Relaxed structures: R-3m RbLaO2(10-14) on P-3m1 Pr2O2S(01-11)

4 cells of RbLaO2(10-14) on 4 of Pr2O2S(01-11), with [20-2-1] along [2-1-10]; the film is strained by +3.3% and +2.7% in the plane and −2.0% along its normal. The learned potential PET-MAD placed the film on the substrate, for up to three pairs of terminations. DFT then relaxed up to 6 Å on each side of the interface, with the rest of the substrate held and the rest of the film rigid, and the same atoms of each slab alone.

The interface (28 La, 104 O, 48 Pr, 28 Rb and 24 S atoms), relaxed in r2SCAN+rVV10:
232
Lattice="-7.9938 0 0 0 -15.3758 0 0 0 50.4" pbc="T T F"
O -4 -11.894 7.482
O -0.003 -11.894 7.482
O -5.998 -4.206 7.482
O -2.002 -4.206 7.482
Pr -6 -12.982 8.045
Pr -2.003 -12.982 8.045
Pr -4.002 -5.294 8.045
Pr -0.005 -5.294 8.045
S -3.999 -15.305 8.088
S -0.002 -15.305 8.088
S -5.998 -7.617 8.088
S -2.001 -7.617 8.088
Pr -3.999 -9.825 8.464
Pr -0.002 -9.825 8.464
Pr -5.998 -2.138 8.464
Pr -2.001 -2.138 8.464
O -5.996 -10.863 9.232
O -1.999 -10.863 9.232
O -3.998 -3.175 9.232
O -0.001 -3.175 9.232
O -5.997 -13.49 10.4
O -2 -13.49 10.4
O -3.999 -5.803 10.4
O -0.002 -5.803 10.4
Pr -3.999 -14.586 11.147
Pr -0.003 -14.586 11.147
Pr -5.998 -6.898 11.147
Pr -2.001 -6.898 11.147
S -3.999 -9.129 11.343
S -0.002 -9.129 11.343
S -5.997 -1.442 11.343
S -2.001 -1.442 11.343
Pr -5.996 -11.366 11.539
Pr -1.999 -11.366 11.539
Pr -3.998 -3.678 11.539
Pr -0.001 -3.678 11.539
O -3.997 -12.454 12.284
O 0 -12.454 12.284
O -5.995 -4.766 12.284
O -1.998 -4.766 12.284
O -3.997 -15.076 13.546
O 0 -15.076 13.546
O -5.995 -7.389 13.546
O -1.998 -7.389 13.546
Pr -3.997 -8.464 14.296
Pr 0 -8.464 14.296
Pr -5.995 -0.776 14.296
Pr -1.998 -0.776 14.296
S -5.995 -10.7 14.46
S -1.998 -10.7 14.46
S -3.997 -3.012 14.46
S 0 -3.012 14.46
Pr -3.997 -12.936 14.625
Pr 0 -12.936 14.625
Pr -5.995 -5.248 14.625
Pr -1.998 -5.248 14.625
O -5.995 -14.012 15.375
O -1.998 -14.012 15.375
O -3.997 -6.324 15.375
O 0 -6.324 15.375
O -3.997 -8.947 16.637
O 0 -8.947 16.637
O -5.995 -1.259 16.637
O -1.998 -1.259 16.637
Pr -5.995 -10.023 17.386
Pr -1.998 -10.023 17.386
Pr -3.997 -2.335 17.386
Pr 0 -2.335 17.386
S -3.997 -12.259 17.551
S 0 -12.259 17.551
S -5.995 -4.571 17.551
S -1.998 -4.571 17.551
Pr -5.995 -14.495 17.716
Pr -1.998 -14.495 17.716
Pr -3.997 -6.807 17.716
Pr 0 -6.807 17.716
O -5.995 -7.883 18.465
O -1.998 -7.883 18.465
O -3.997 -0.195 18.465
O 0 -0.195 18.465
O -6.019 -10.501 19.726
O -2.027 -10.498 19.719
O -7.954 -2.811 19.746
O -3.976 -2.801 19.736
Pr -0.023 -11.583 20.435
Pr -4.019 -11.558 20.468
Pr -5.95 -3.873 20.517
Pr -1.987 -3.892 20.478
S -2.005 -13.814 20.636
S -7.987 -6.11 20.641
S -5.987 -13.81 20.66
S -4.001 -6.134 20.657
Pr -6.019 -8.362 20.823
Pr -2.048 -8.356 20.816
Pr -7.94 -0.688 20.838
Pr -3.97 -0.683 20.835
O -0.062 -9.461 21.549
O -4.029 -9.423 21.563
O -5.939 -1.739 21.636
O -1.952 -1.741 21.572
O -0.063 -12.114 22.734
O -4.039 -12.089 22.773
O -5.92 -4.39 22.831
O -1.944 -4.41 22.769
Pr -7.969 -5.416 23.442
Pr -2.018 -13.166 23.463
Pr -5.981 -13.129 23.521
S -6.146 -7.706 23.712
Pr -4.023 -5.499 23.688
S -7.929 -15.314 23.799
S -3.901 -15.35 23.82
Pr -0.156 -9.997 23.826
S -2.015 -7.68 23.829
Pr -1.827 -2.26 23.889
Pr -4.187 -9.933 23.964
Pr -5.815 -2.259 24.064
O -6.181 -11.04 24.469
O -7.871 -3.337 24.511
O -3.779 -3.333 24.532
O -2.119 -11.147 24.606
O -4.363 -5.8 26.071
O -4.251 -9.481 26.384
O -4.743 -13.281 26.708
O -5.122 -1.847 26.651
Rb -6.807 -7.721 26.804
La -2.816 -7.61 26.756
La -3.506 -15.294 26.873
Rb -7.219 -11.71 26.922
La -3.087 -11.525 26.883
La -3.417 -3.734 26.903
Rb -7.506 -0.068 26.883
Rb -7.375 -3.825 27.039
O -1.914 -1.867 26.958
O -1.725 -13.513 27.108
O -1.203 -9.459 27.168
O -1.564 -5.557 27.186
O -2.966 -7.619 29.182
O -3.113 -15.333 29.275
O -2.952 -11.438 29.262
O -3.121 -3.754 29.324
Rb -5.289 -9.559 29.439
Rb -5.444 -13.384 29.515
La -1.457 -13.423 29.517
La -1.304 -9.536 29.474
La -1.43 -5.687 29.513
La -1.529 -1.857 29.517
Rb -5.524 -1.827 29.518
Rb -5.408 -5.743 29.55
O -7.922 -15.339 29.735
O -7.796 -11.527 29.74
O -7.738 -7.558 29.742
O -7.899 -3.719 29.762
O -1.202 -13.395 31.931
O -1.202 -9.551 31.931
O -1.202 -5.707 31.931
O -1.202 -1.863 31.931
La -7.601 -15.304 32.147
Rb -3.604 -15.298 32.148
La -7.601 -11.46 32.147
Rb -3.604 -11.454 32.148
La -7.601 -7.616 32.147
Rb -3.604 -7.611 32.148
La -7.601 -3.772 32.147
Rb -3.604 -3.767 32.148
O -6.011 -13.368 32.363
O -6.011 -9.524 32.363
O -6.011 -5.68 32.363
O -6.011 -1.836 32.363
O -7.368 -15.317 34.565
O -7.368 -11.473 34.565
O -7.368 -7.629 34.565
O -7.368 -3.785 34.565
La -5.774 -13.382 34.78
Rb -1.776 -13.376 34.782
La -5.774 -9.538 34.78
Rb -1.776 -9.532 34.782
La -5.774 -5.694 34.78
Rb -1.776 -5.689 34.782
La -5.774 -1.85 34.78
Rb -1.776 -1.845 34.782
O -4.183 -15.29 34.996
O -4.183 -11.446 34.996
O -4.183 -7.602 34.996
O -4.183 -3.758 34.996
O -5.54 -13.395 37.198
O -5.54 -9.551 37.198
O -5.54 -5.707 37.198
O -5.54 -1.863 37.198
Rb -7.942 -15.298 37.415
La -3.946 -15.304 37.413
Rb -7.942 -11.454 37.415
La -3.946 -11.46 37.413
Rb -7.942 -7.611 37.415
La -3.946 -7.616 37.413
Rb -7.942 -3.767 37.415
La -3.946 -3.772 37.413
O -2.355 -13.368 37.629
O -2.355 -9.524 37.629
O -2.355 -5.68 37.629
O -2.355 -1.836 37.629
O -3.737 -15.297 39.844
O -3.737 -11.453 39.844
O -3.737 -7.609 39.844
O -3.737 -3.765 39.844
Rb -6.084 -13.374 40.016
Rb -6.084 -9.53 40.016
Rb -6.084 -5.686 40.016
Rb -6.084 -1.843 40.016
La -2.175 -13.374 40.081
La -2.175 -9.53 40.081
La -2.175 -5.686 40.081
La -2.175 -1.842 40.081
O -0.552 -15.296 40.281
O -0.552 -11.452 40.281
O -0.552 -7.608 40.281
O -0.552 -3.764 40.281
O -1.926 -13.376 42.412
O -1.926 -9.532 42.412
O -1.926 -5.688 42.412
O -1.926 -1.844 42.412
La -0.237 -15.292 42.569
La -0.237 -11.448 42.569
La -0.237 -7.604 42.569
La -0.237 -3.76 42.569
O -6.823 -13.379 42.676
O -6.823 -9.535 42.676
O -6.823 -5.691 42.676
O -6.823 -1.847 42.676
Rb -4.268 -15.298 42.844
Rb -4.268 -11.454 42.844
Rb -4.268 -7.61 42.844
Rb -4.268 -3.766 42.844

The strained slab of R-3m RbLaO2(10-14) alone (28 La, 56 O and 28 Rb atoms), relaxed in r2SCAN+rVV10:
112
Lattice="-7.9938 0 0 0 -15.3758 0 0 0 30.24" pbc="T T F"
Rb -7.27 -15.29 7.095
Rb -7.27 -11.446 7.095
Rb -7.27 -7.602 7.095
Rb -7.27 -3.758 7.095
O -4.729 -13.369 7.218
O -4.729 -9.525 7.218
O -4.729 -5.681 7.218
O -4.729 -1.838 7.218
La -3.311 -15.288 7.33
La -3.311 -11.444 7.33
La -3.311 -7.6 7.33
La -3.311 -3.756 7.33
O -1.647 -13.371 7.475
O -1.647 -9.527 7.475
O -1.647 -5.683 7.475
O -1.647 -1.839 7.475
O -3.017 -15.289 9.613
O -3.017 -11.445 9.613
O -3.017 -7.601 9.613
O -3.017 -3.757 9.613
La -1.385 -13.368 9.827
La -1.385 -9.524 9.827
La -1.385 -5.68 9.827
La -1.385 -1.836 9.827
Rb -5.44 -13.364 9.887
Rb -5.44 -9.52 9.887
Rb -5.44 -5.676 9.887
Rb -5.44 -1.832 9.887
O -7.82 -15.29 10.045
O -7.82 -11.446 10.045
O -7.82 -7.602 10.045
O -7.82 -3.758 10.045
O -1.196 -13.377 12.273
O -1.196 -9.533 12.273
O -1.196 -5.689 12.273
O -1.196 -1.845 12.273
La -7.595 -15.286 12.488
Rb -3.597 -15.281 12.489
La -7.595 -11.442 12.488
Rb -3.597 -11.437 12.489
La -7.595 -7.598 12.488
Rb -3.597 -7.593 12.489
La -7.595 -3.754 12.488
Rb -3.597 -3.749 12.489
O -6.005 -13.35 12.704
O -6.005 -9.506 12.704
O -6.005 -5.662 12.704
O -6.005 -1.818 12.704
O -7.361 -15.299 14.906
O -7.361 -11.455 14.906
O -7.361 -7.611 14.906
O -7.361 -3.767 14.906
La -5.767 -13.364 15.121
Rb -1.77 -13.359 15.123
La -5.767 -9.52 15.121
Rb -1.77 -9.515 15.123
La -5.767 -5.676 15.121
Rb -1.77 -5.671 15.123
La -5.767 -1.832 15.121
Rb -1.77 -1.827 15.123
O -4.177 -15.272 15.337
O -4.177 -11.428 15.337
O -4.177 -7.584 15.337
O -4.177 -3.74 15.337
O -5.534 -13.377 17.539
O -5.534 -9.533 17.539
O -5.534 -5.689 17.539
O -5.534 -1.845 17.539
Rb -7.936 -15.281 17.756
La -3.94 -15.286 17.755
Rb -7.936 -11.437 17.756
La -3.94 -11.442 17.755
Rb -7.936 -7.593 17.756
La -3.94 -7.598 17.755
La -3.94 -3.754 17.755
Rb -7.936 -3.749 17.756
O -2.349 -13.35 17.971
O -2.349 -9.506 17.971
O -2.349 -5.662 17.971
O -2.349 -1.818 17.971
O -3.731 -15.279 20.185
O -3.731 -11.435 20.185
O -3.731 -7.591 20.185
O -3.731 -3.748 20.185
Rb -6.078 -13.357 20.357
La -2.169 -13.357 20.422
Rb -6.078 -9.513 20.357
La -2.169 -9.512 20.422
Rb -6.078 -5.669 20.357
La -2.169 -5.669 20.422
Rb -6.078 -1.825 20.357
La -2.169 -1.825 20.422
O -0.545 -15.278 20.622
O -0.545 -11.434 20.622
O -0.545 -7.59 20.622
O -0.545 -3.746 20.622
O -1.92 -13.358 22.753
O -1.92 -9.514 22.753
O -1.92 -5.67 22.753
O -1.92 -1.826 22.753
La -0.231 -15.274 22.91
La -0.231 -11.43 22.91
La -0.231 -7.586 22.91
La -0.231 -3.742 22.91
O -6.816 -13.361 23.017
O -6.816 -9.517 23.017
O -6.816 -5.673 23.017
O -6.816 -1.829 23.017
Rb -4.262 -15.28 23.186
Rb -4.262 -11.437 23.186
Rb -4.262 -7.593 23.186
Rb -4.262 -3.749 23.186
